Relaxed structures from a DFT study of a regular Al-O bond near the interface of Al2O3 on Ga-terminated GaAs(001)

They can include metastable forms and reference structures, such as a clean host or a free molecule. Learned potentials proposed many of the starting structures, and made any amorphous part.

A reaction's end (Al56As48Ga56H4O96), relaxed in r2SCAN:
260
Lattice="11.3358 0 0 0 11.3358 0 -0.0466 0.1965 31.2178" pbc="T T T"
Ga 8.669 8.696 0.162
Ga 2.587 8.817 0.237
Ga 8.168 2.737 0.263
O 1.745 4.09 0.253
Ga 5.797 5.501 0.329
Ga 0.137 11.25 0.318
Ga 5.275 0.464 0.49
Ga 2.868 2.902 0.987
As 9.819 4.287 1.387
As 1.266 7.15 1.477
As 7.067 7.263 1.491
As 4.108 10.053 1.712
As 9.898 10.054 1.743
As 1.339 1.331 1.918
As 6.969 1.454 1.879
As 4.373 4.439 1.962
Ga 8.461 5.734 2.92
Ga 11.221 2.961 2.997
Ga 2.695 5.838 3.043
Ga 5.611 8.6 3.01
Ga 11.298 8.528 3.055
Ga 8.451 0.037 3.202
Ga 5.704 2.96 3.334
Ga 2.785 11.343 3.301
As 9.846 1.556 4.514
As 1.328 4.344 4.457
As 9.85 7.119 4.451
As 4.163 7.221 4.471
As 6.999 9.952 4.539
As 4.203 1.503 4.619
As 7.136 4.427 4.575
As 1.321 9.919 4.589
Ga 11.256 0.091 5.92
Ga 2.735 2.94 5.945
Ga 11.266 5.742 5.91
Ga 5.589 5.795 5.901
Ga 8.441 8.527 5.917
Ga 5.622 0.069 5.99
Ga 8.473 2.945 5.982
Ga 2.781 8.569 5.983
As 4.186 4.36 7.331
As 9.846 9.99 7.326
As 1.334 1.494 7.361
As 7.038 1.516 7.372
As 9.879 4.345 7.388
As 1.345 7.149 7.364
As 7.003 7.163 7.369
As 4.185 9.998 7.39
Ga 2.757 0.077 8.791
Ga 8.453 0.074 8.761
Ga 5.587 2.93 8.766
Ga 11.261 2.904 8.792
Ga 8.422 5.738 8.785
Ga 2.778 5.757 8.772
Ga 5.603 8.588 8.8
Ga 11.268 8.594 8.772
As 4.185 1.497 10.185
As 9.846 1.475 10.214
As 1.359 4.329 10.16
As 7.003 4.325 10.216
As 4.167 7.187 10.214
As 9.832 7.179 10.181
As 1.345 9.996 10.23
As 7.039 10.013 10.183
Ga 5.623 0.08 11.595
Ga 2.741 2.905 11.573
Ga 8.392 2.86 11.632
Ga 5.595 5.781 11.619
Ga 11.282 5.759 11.551
Ga 8.425 8.594 11.618
Ga 11.271 0.086 11.658
Ga 2.758 8.584 11.683
As 9.878 4.311 12.93
As 4.133 4.337 12.954
As 4.238 10.031 13.045
As 1.365 1.527 13.055
As 6.976 1.453 13.105
As 1.309 7.12 13.057
As 6.974 7.238 13.05
As 9.856 9.973 13.062
Ga 8.47 5.75 14.264
Ga 2.872 0.161 14.443
Ga 5.476 2.946 14.404
Ga 11.259 2.974 14.438
Ga 2.755 5.683 14.447
Ga 11.285 8.58 14.504
Ga 8.401 11.305 14.508
Ga 5.53 8.596 14.588
As 6.982 4.419 15.598
As 9.86 1.477 15.806
As 9.807 7.053 15.84
As 1.57 9.959 15.782
As 3.998 7.162 15.887
As 4.093 1.663 16
As 1.326 4.306 15.96
As 7.048 9.938 16.088
Ga 8.226 2.881 16.918
Ga 0.212 0.173 16.976
Ga 5.618 5.811 17.061
Ga 5.759 0.385 17.223
Ga 0.134 5.979 17.318
Ga 8.202 8.029 17.395
Ga 2.334 2.725 17.623
Ga 2.648 8.547 17.64
O 7.066 1.685 17.926
O 0.905 7.672 17.898
H 5.012 4.745 18.044
O 6.642 7.17 17.962
O 1.242 1.225 18.205
O 11.052 10.392 18.43
O 8.653 3.749 18.46
H 8.08 0.163 18.641
O 4.282 8.435 18.625
O 4.743 11.262 18.706
O 11.221 5.115 18.932
O 9.437 7.993 18.91
Al 11.133 8.671 18.855
H 9.376 10.643 18.946
O 2.786 3.913 18.996
O 2.242 9.986 19.222
O 8.431 10.785 19.204
Al 5.796 7.653 19.549
Al 7.478 2.459 19.56
Al 1.081 11.304 19.594
Al 9.996 3.894 19.668
Al 3.95 9.775 19.783
Al 5.12 0.827 20.14
O 6.341 3.818 20.083
Al 4.348 4.076 20.088
Al 1.361 4.772 20.121
O 4.884 6.089 20.203
O 9.117 2.316 20.278
O 0.314 3.177 20.315
O 1.848 6.619 20.294
O 6.794 0.919 20.428
O 7.323 6.919 20.405
O 6.071 9.342 20.404
Al 8.88 7.657 20.632
O -0.016 8.605 20.63
O 4.268 2.272 20.705
Al 7.219 5.216 20.812
O 10.887 11.253 20.776
O 9.033 4.918 20.873
O 1.817 0.913 21.012
Al 3.441 6.723 21.041
Al 7.412 10.535 21.039
O 3.834 8.467 21.145
O 4.21 11.032 21.191
Al 9.749 1.139 21.319
O 3.057 4.682 21.274
O 8.726 9.269 21.3
Al 0.551 7.063 21.45
Al 0.886 2.263 21.66
O 0.328 5.256 21.68
Al 10.387 9.792 21.651
Al 3.334 1.224 21.862
O 9.932 7.088 22.064
O 8.582 0.248 22.173
Al 5.037 9.324 22.211
Al 10.004 5.236 22.414
O 6.758 5.221 22.529
O 10.764 1.867 22.596
O 2.169 2.746 22.815
O 6.489 10.357 22.793
O 3.54 6.571 22.91
Al 2.97 4.508 23.032
O 1.055 7.673 23.05
O 6.031 7.89 23.002
O 6.68 2.126 23.255
O 9.025 3.854 23.318
Al 5.387 6.21 23.313
O 10.773 9.694 23.368
O 3.988 0.865 23.472
Al 7.234 3.805 23.506
O 4.622 4.386 23.607
O 3.734 9.419 23.595
Al 7.651 0.335 23.697
Al 2.657 7.934 23.81
Al 10.659 7.594 23.868
Al 9.844 2.449 23.996
O 10.654 5.799 24.049
Al 7.137 8.895 24.023
O 1.504 0.692 24.286
Al 5.35 1.626 24.27
O 8.258 10.194 24.538
Al 0.401 10.672 24.5
Al 3.097 10.896 24.466
Al 1.55 2.57 24.621
O 2.03 4.44 24.567
O 8.812 7.807 24.672
O 8.762 1.38 24.813
O 11.164 3.066 24.962
O 1.782 9.688 25.038
O 5.3 6.296 25.067
O 6.428 0.495 25.194
O 6.818 4.222 25.153
Al 5.008 4.464 25.392
Al 10.882 4.782 25.421
O 4.692 2.655 25.514
O 2.343 7.182 25.485
Al 9.485 9.392 25.489
O 11.035 8.16 25.602
O 6.127 8.964 25.592
O 10.614 10.782 25.837
O 3.996 11.398 25.95
Al 2.254 5.46 26.027
O 9.401 5.12 26.344
Al 5.869 7.346 26.323
Al 1.348 8.457 26.252
Al 7.8 1.15 26.395
O 2.041 2.306 26.382
Al 5.66 10.523 26.36
Al 8.977 7.104 26.496
Al 3.72 1.738 26.606
O 3.769 4.866 26.646
Al 7.609 4.572 26.706
O 0.639 5.221 26.755
O 7.351 6.508 26.799
O 7.938 2.781 27.026
O 8.882 8.917 27.089
O 4.635 7.235 27.581
Al 10.546 11.085 27.564
O 6.687 11.497 27.603
O 9.081 0.684 27.802
Al 0.874 2.297 27.78
O 6.068 4.528 27.802
O 2.103 9.009 27.773
O 4.847 9.833 27.844
O 0.711 0.552 28.027
O 10.684 3.155 27.995
O 9.944 6.914 28.002
Al 10.403 5.172 28.109
O 4.366 1.686 28.223
Al 4.527 5.54 28.258
Al 9.021 2.647 28.424
Al 3.768 8.534 28.397
O 11.018 9.695 28.518
O 8.642 4.506 28.762
Al 9.66 8.547 28.763
Al 4.847 11.316 28.761
Al 1.437 10.352 28.921
O 1.873 2.838 29.127
O 3.052 5.383 29.118
Al 7.701 11.454 29.209
Al 6.965 4.857 29.296
O 3.038 11.29 29.288
Al 3.151 1.717 29.537
O 0.111 5.347 29.587
O 5.701 6.038 29.734
O 8.43 9.838 29.71
Al 1.728 4.579 29.794
O 8.289 1.845 29.876
O 3.541 8.476 30.079
O 6.019 11.448 30.082
H 10.771 0.953 30.405
O 9.789 7.723 30.474
O 1.188 10.142 30.708
O 6.905 4.218 30.93
O 3.948 1.967 31.064
Ga 10.864 6.258 31.142

A reaction's end (Al56As48Ga56H4O96), relaxed in r2SCAN:
260
Lattice="11.3358 0 0 0 11.3358 0 -0.0466 0.1965 31.2178" pbc="T T T"
Ga 8.667 8.701 0.162
Ga 2.582 8.817 0.239
Ga 8.166 2.738 0.253
O 1.732 4.081 0.254
Ga 5.798 5.495 0.317
Ga 0.135 11.25 0.32
Ga 5.271 0.468 0.491
Ga 2.864 2.901 0.99
As 9.816 4.286 1.384
As 1.263 7.147 1.476
As 7.065 7.26 1.484
As 4.107 10.053 1.712
As 9.898 10.053 1.746
As 1.339 1.329 1.923
As 6.97 1.456 1.875
As 4.373 4.439 1.957
Ga 8.459 5.733 2.917
Ga 11.22 2.96 2.996
Ga 2.696 5.837 3.041
Ga 5.611 8.597 3.006
Ga 11.297 8.525 3.055
Ga 8.449 0.037 3.201
Ga 5.704 2.96 3.332
Ga 2.786 11.34 3.304
As 9.847 1.553 4.514
As 1.329 4.342 4.456
As 9.85 7.115 4.451
As 4.164 7.219 4.47
As 7 9.949 4.538
As 4.206 1.501 4.619
As 7.137 4.425 4.576
As 1.323 9.915 4.591
Ga 11.257 0.089 5.92
Ga 2.737 2.938 5.945
Ga 11.268 5.739 5.911
Ga 5.59 5.793 5.901
Ga 8.443 8.524 5.916
Ga 5.624 0.067 5.991
Ga 8.475 2.94 5.983
Ga 2.783 8.566 5.985
As 4.188 4.357 7.332
As 9.849 9.986 7.327
As 1.337 1.49 7.362
As 7.04 1.512 7.376
As 9.884 4.337 7.388
As 1.348 7.145 7.366
As 7.005 7.16 7.37
As 4.188 9.994 7.392
Ga 2.759 0.074 8.792
Ga 8.457 0.068 8.763
Ga 5.589 2.928 8.769
Ga 11.27 2.901 8.797
Ga 8.424 5.727 8.78
Ga 2.783 5.753 8.776
Ga 5.607 8.585 8.802
Ga 11.272 8.59 8.774
As 4.186 1.495 10.188
As 9.851 1.47 10.215
As 1.371 4.323 10.169
As 7.005 4.323 10.222
As 4.174 7.182 10.218
As 9.835 7.165 10.173
As 1.352 9.991 10.233
As 7.042 10.008 10.187
Ga 11.288 5.755 11.55
Ga 5.623 0.08 11.595
Ga 2.755 2.903 11.591
Ga 8.395 2.851 11.631
Ga 5.601 5.78 11.631
Ga 8.426 8.571 11.608
Ga 11.278 0.083 11.66
Ga 2.767 8.579 11.688
As 9.882 4.304 12.925
As 4.154 4.333 12.98
As 9.867 9.939 13.039
As 6.978 1.447 13.108
As 1.368 1.526 13.064
As 1.319 7.109 13.057
As 6.977 7.237 13.069
As 4.248 10.029 13.051
Ga 8.494 5.752 14.262
Ga 2.883 0.162 14.444
Ga 5.503 2.948 14.44
Ga 11.249 2.969 14.446
Ga 2.756 5.678 14.46
Ga 11.303 8.577 14.504
Ga 8.396 11.252 14.463
Ga 5.527 8.603 14.616
As 7.013 4.455 15.649
As 9.833 1.415 15.738
As 9.824 7.048 15.836
As 1.578 9.965 15.781
As 3.97 7.186 15.9
As 4.102 1.658 16.006
As 1.321 4.3 15.975
As 7.06 9.961 16.123
Ga 8.168 2.78 16.858
Ga 0.205 0.168 16.972
Ga 5.57 5.825 17.065
Ga 5.783 0.427 17.265
Ga 0.159 5.992 17.34
Ga 8.189 8.008 17.37
Ga 2.335 2.713 17.627
Ga 2.617 8.597 17.702
O 0.891 7.696 17.909
O 6.939 1.861 17.969
H 4.978 4.736 18.025
O 6.636 7.148 17.962
O 1.244 1.221 18.193
O 9.358 3.331 18.29
O 11.099 10.387 18.424
H 9.654 2.399 18.471
O 4.287 8.411 18.648
O 4.733 11.257 18.708
Al 11.069 8.678 18.838
O 9.406 7.947 18.87
H 9.399 11.423 18.864
O 2.805 3.893 19.006
O 11.275 5.2 18.988
O 2.282 9.968 19.23
O 9.169 0.916 19.304
Al 5.78 7.661 19.544
Al 1.092 11.28 19.595
Al 7.525 2.23 19.692
Al 3.985 9.753 19.818
Al 10.078 4.052 19.858
O 6.418 3.787 20.013
Al 4.381 4.056 20.07
Al 1.406 4.784 20.131
Al 5.104 0.79 20.152
O 4.905 6.023 20.211
O 0.327 3.196 20.339
O 1.895 6.62 20.31
O 6.79 0.753 20.443
O 7.236 6.988 20.433
O 6.026 9.359 20.421
Al 8.872 7.578 20.613
O 11.279 8.587 20.606
O 4.336 2.272 20.733
O 8.923 2.765 20.713
Al 7.142 5.255 20.777
O 9.026 5.278 20.754
O 10.996 11.254 20.834
O 1.881 0.946 20.95
Al 9.68 1.173 21.079
Al 3.474 6.682 21.068
O 8.714 9.313 21.082
O 3.854 8.428 21.174
Al 7.336 10.475 21.193
O 4.199 11.021 21.22
O 3.06 4.665 21.284
Al 0.583 7.103 21.421
Al 0.867 2.199 21.649
O 0.243 5.32 21.633
Al 10.344 9.828 21.621
Al 3.343 1.247 21.878
O 8.621 0.222 22.134
O 9.875 7.204 22.157
Al 5.025 9.291 22.262
Al 9.96 5.363 22.447
O 10.723 1.841 22.518
O 6.74 5.218 22.506
O 2.167 2.724 22.801
O 6.487 10.335 22.838
O 3.564 6.551 22.932
Al 2.995 4.471 23.041
O 1.083 7.694 23.025
O 6.043 7.885 23.048
O 6.696 2.123 23.236
O 9.034 3.947 23.295
Al 5.4 6.199 23.343
O 10.743 9.667 23.354
O 3.999 0.871 23.486
Al 7.243 3.811 23.479
O 4.639 4.365 23.628
O 3.738 9.409 23.62
Al 7.707 0.357 23.69
Al 10.679 7.662 23.848
Al 2.667 7.921 23.812
Al 9.844 2.479 23.89
O 10.677 5.863 24.063
Al 7.156 8.87 24.094
O 1.494 0.689 24.26
Al 5.372 1.63 24.273
O 8.271 10.208 24.546
Al 0.38 10.674 24.472
Al 3.09 10.901 24.471
Al 1.531 2.564 24.602
O 2.035 4.432 24.553
O 8.764 7.822 24.717
O 8.778 1.426 24.778
O 11.151 3.083 24.899
O 1.768 9.702 25.031
O 6.837 4.226 25.134
O 5.309 6.287 25.094
O 6.45 0.5 25.192
Al 5.025 4.453 25.419
Al 10.869 4.79 25.396
O 4.72 2.647 25.533
O 2.329 7.184 25.483
Al 9.484 9.4 25.513
O 11.026 8.19 25.598
O 6.13 8.965 25.628
O 10.613 10.797 25.829
Al 2.245 5.455 26.014
O 3.998 11.396 25.952
Al 1.343 8.472 26.246
O 9.397 5.13 26.333
Al 7.815 1.159 26.376
O 2.034 2.301 26.363
Al 5.867 7.344 26.351
Al 5.665 10.535 26.371
Al 8.968 7.109 26.505
Al 3.717 1.738 26.602
O 3.754 4.86 26.646
Al 7.618 4.572 26.696
O 0.631 5.209 26.738
O 7.348 6.508 26.833
O 7.936 2.784 27.018
O 8.88 8.929 27.11
O 4.618 7.234 27.587
Al 10.551 11.094 27.558
O 6.692 11.506 27.603
O 9.086 0.693 27.789
Al 0.874 2.302 27.769
O 6.054 4.524 27.778
O 2.101 9.019 27.768
O 4.847 9.839 27.853
O 0.715 0.558 28.026
O 10.683 3.157 27.981
O 9.956 6.92 27.996
Al 10.408 5.173 28.092
O 4.354 1.687 28.223
Al 4.51 5.536 28.256
Al 9.021 2.648 28.413
Al 3.761 8.541 28.4
O 11.02 9.705 28.517
O 8.636 4.507 28.744
Al 9.666 8.553 28.767
Al 4.839 11.32 28.768
Al 1.434 10.356 28.923
O 1.867 2.84 29.12
O 3.044 5.379 29.127
Al 7.698 11.459 29.206
Al 6.957 4.852 29.275
O 3.034 11.291 29.298
Al 3.142 1.72 29.538
O 0.104 5.343 29.582
O 5.693 6.029 29.722
O 8.432 9.848 29.716
Al 1.719 4.574 29.796
O 8.293 1.847 29.868
O 3.532 8.476 30.081
O 6.016 11.455 30.083
H 10.779 0.955 30.404
O 9.789 7.727 30.472
O 1.183 10.141 30.71
O 6.903 4.214 30.913
O 3.943 1.97 31.064
Ga 10.859 6.257 31.137

A reaction's end (Al56As48Ga56H4O96), relaxed in HSE06:
260
Lattice="11.3358 0 0 0 11.3358 0 -0.0466 0.1965 31.2178" pbc="T T T"
Ga 8.673 8.696 0.149
Ga 8.169 2.739 0.249
O 1.754 4.091 0.231
Ga 2.584 8.82 0.225
Ga 5.805 5.497 0.321
Ga 0.142 11.25 0.315
Ga 5.27 0.465 0.476
Ga 2.867 2.902 0.971
As 9.817 4.289 1.383
As 1.262 7.15 1.469
As 7.071 7.264 1.484
As 4.107 10.053 1.706
As 9.898 10.052 1.739
As 1.34 1.335 1.919
As 6.966 1.457 1.869
As 4.375 4.439 1.956
Ga 8.462 5.737 2.916
Ga 11.219 2.965 2.993
Ga 2.693 5.84 3.034
Ga 5.612 8.599 3.002
Ga 11.297 8.526 3.052
Ga 8.449 0.038 3.193
Ga 5.703 2.96 3.332
Ga 2.787 11.344 3.3
As 9.845 1.557 4.509
As 1.328 4.346 4.453
As 9.848 7.119 4.45
As 4.162 7.222 4.464
As 6.998 9.953 4.534
As 4.204 1.504 4.619
As 7.136 4.43 4.572
As 1.321 9.919 4.586
Ga 11.255 0.093 5.916
Ga 2.734 2.942 5.943
Ga 11.267 5.743 5.91
Ga 5.588 5.797 5.898
Ga 8.441 8.529 5.915
Ga 5.623 0.069 5.99
Ga 8.472 2.946 5.98
Ga 2.782 8.57 5.981
As 4.186 4.362 7.33
As 9.846 9.992 7.325
As 1.334 1.495 7.361
As 7.039 1.517 7.373
As 9.879 4.346 7.387
As 1.345 7.151 7.364
As 7.002 7.165 7.368
As 4.186 9.999 7.391
Ga 2.757 0.079 8.791
Ga 8.454 0.075 8.763
Ga 5.587 2.932 8.767
Ga 11.261 2.905 8.794
Ga 8.421 5.739 8.785
Ga 2.779 5.758 8.774
Ga 5.603 8.589 8.802
Ga 11.268 8.596 8.772
As 4.185 1.499 10.188
As 9.847 1.476 10.219
As 1.359 4.33 10.164
As 7.003 4.327 10.219
As 4.167 7.188 10.218
As 9.832 7.181 10.183
As 1.345 9.998 10.232
As 7.039 10.014 10.186
Ga 5.623 0.083 11.599
Ga 2.742 2.906 11.579
Ga 8.391 2.861 11.636
Ga 5.597 5.782 11.625
Ga 11.282 5.762 11.554
Ga 8.425 8.594 11.622
Ga 11.274 0.087 11.662
Ga 2.757 8.586 11.688
As 9.878 4.313 12.934
As 4.133 4.34 12.962
As 4.237 10.033 13.049
As 1.367 1.527 13.064
As 6.975 1.456 13.113
As 1.309 7.121 13.063
As 6.974 7.239 13.059
As 9.858 9.973 13.065
Ga 8.47 5.749 14.273
Ga 5.475 2.948 14.415
Ga 11.262 2.979 14.443
Ga 2.874 0.16 14.453
Ga 2.758 5.689 14.457
Ga 11.283 8.58 14.511
Ga 8.403 11.306 14.508
Ga 5.528 8.6 14.593
As 6.98 4.421 15.614
As 9.862 1.479 15.807
As 1.568 9.955 15.792
As 9.807 7.055 15.851
As 3.993 7.178 15.898
As 4.092 1.663 16.012
As 1.33 4.309 15.969
As 7.05 9.94 16.087
Ga 8.227 2.875 16.933
Ga 0.213 0.176 16.985
Ga 5.612 5.824 17.072
Ga 5.765 0.386 17.234
Ga 0.135 5.982 17.332
Ga 8.193 8.033 17.4
Ga 2.335 2.726 17.634
Ga 2.639 8.562 17.666
O 7.074 1.679 17.94
O 0.899 7.677 17.911
O 6.636 7.181 17.973
H 5 4.751 18.052
O 1.248 1.222 18.209
O 11.057 10.396 18.443
O 8.657 3.733 18.477
O 4.28 8.435 18.636
H 8.074 0.176 18.66
O 4.757 11.259 18.718
O 11.222 5.106 18.937
O 9.43 7.999 18.912
Al 11.123 8.675 18.86
O 2.787 3.91 19.008
H 9.368 10.653 18.954
O 2.253 9.987 19.224
O 8.428 10.794 19.209
Al 7.484 2.463 19.571
Al 5.788 7.652 19.562
Al 1.085 11.299 19.597
Al 9.996 3.895 19.685
Al 3.963 9.775 19.793
Al 5.127 0.824 20.15
O 6.339 3.817 20.088
Al 4.346 4.073 20.096
Al 1.356 4.77 20.131
O 4.886 6.084 20.216
O 9.118 2.317 20.298
O 0.314 3.178 20.326
O 1.851 6.612 20.307
O 6.799 0.919 20.441
O 7.321 6.919 20.41
O 6.067 9.343 20.42
Al 8.877 7.659 20.634
O -0.021 8.6 20.631
O 4.27 2.268 20.707
Al 7.21 5.217 20.818
O 10.892 11.248 20.789
O 9.025 4.924 20.878
O 1.817 0.913 21.013
Al 3.444 6.716 21.052
O 3.843 8.46 21.15
Al 7.411 10.535 21.054
O 4.209 11.033 21.194
Al 9.749 1.131 21.326
O 3.06 4.678 21.285
O 8.725 9.27 21.299
Al 0.548 7.06 21.452
Al 0.883 2.256 21.664
O 0.315 5.261 21.675
Al 10.385 9.785 21.654
Al 3.334 1.222 21.86
O 9.929 7.093 22.066
O 8.583 0.242 22.181
Al 5.046 9.312 22.217
Al 9.997 5.242 22.414
O 6.753 5.217 22.534
O 10.762 1.864 22.599
O 2.167 2.74 22.816
O 6.493 10.351 22.801
O 3.544 6.571 22.917
Al 2.978 4.499 23.04
O 1.056 7.673 23.046
O 6.036 7.888 23.016
O 6.681 2.126 23.267
O 9.023 3.857 23.321
Al 5.388 6.208 23.324
O 10.77 9.685 23.371
O 3.989 0.867 23.469
Al 7.232 3.805 23.513
O 4.626 4.391 23.619
O 3.736 9.416 23.591
Al 7.655 0.333 23.705
Al 2.657 7.936 23.807
Al 10.663 7.597 23.865
Al 9.84 2.451 23.993
O 10.652 5.802 24.044
Al 7.136 8.898 24.034
O 1.504 0.681 24.279
Al 5.35 1.622 24.275
O 8.259 10.191 24.546
Al 0.405 10.66 24.499
Al 3.101 10.895 24.456
Al 1.545 2.562 24.616
O 2.028 4.432 24.562
O 8.818 7.808 24.678
O 8.763 1.379 24.813
O 11.162 3.065 24.955
O 1.79 9.682 25.026
O 5.31 6.295 25.075
O 6.432 0.492 25.196
O 6.822 4.222 25.158
Al 5.017 4.465 25.401
Al 10.885 4.781 25.411
O 4.691 2.654 25.513
O 2.34 7.179 25.48
Al 9.494 9.387 25.485
O 11.043 8.163 25.595
O 6.133 8.963 25.6
O 10.621 10.776 25.835
O 4.003 11.398 25.936
Al 2.253 5.457 26.017
Al 1.353 8.457 26.242
O 9.408 5.121 26.337
Al 5.877 7.344 26.328
Al 7.801 1.146 26.391
O 2.036 2.293 26.374
Al 5.663 10.523 26.357
Al 8.983 7.104 26.493
Al 3.717 1.732 26.595
O 3.767 4.871 26.637
Al 7.617 4.573 26.711
O 0.639 5.216 26.742
O 7.36 6.509 26.804
O 7.935 2.775 27.02
O 8.896 8.915 27.088
O 4.639 7.242 27.58
Al 10.541 11.076 27.562
O 6.688 11.496 27.598
O 9.078 0.679 27.794
Al 0.868 2.292 27.772
O 6.06 4.533 27.788
O 2.102 9.014 27.761
O 4.845 9.838 27.836
O 0.701 0.55 28.026
O 10.68 3.153 27.988
O 9.951 6.911 27.994
Al 10.403 5.168 28.092
O 4.361 1.683 28.211
Al 4.519 5.546 28.248
Al 9.018 2.646 28.412
Al 3.764 8.541 28.388
O 11.021 9.694 28.518
O 8.627 4.505 28.734
Al 4.847 11.319 28.749
Al 9.668 8.543 28.756
Al 1.436 10.353 28.914
O 1.872 2.834 29.111
O 3.038 5.386 29.093
Al 7.702 11.454 29.199
Al 6.955 4.855 29.279
O 3.037 11.291 29.272
Al 3.146 1.713 29.522
O 0.103 5.338 29.576
O 5.689 6.024 29.728
O 8.429 9.841 29.705
Al 1.724 4.577 29.775
O 8.297 1.846 29.867
O 3.531 8.482 30.065
O 6.017 11.452 30.07
H 10.775 0.96 30.404
O 9.789 7.721 30.463
O 1.195 10.152 30.7
O 6.917 4.226 30.915
O 3.937 1.96 31.05
Ga 10.864 6.254 31.129
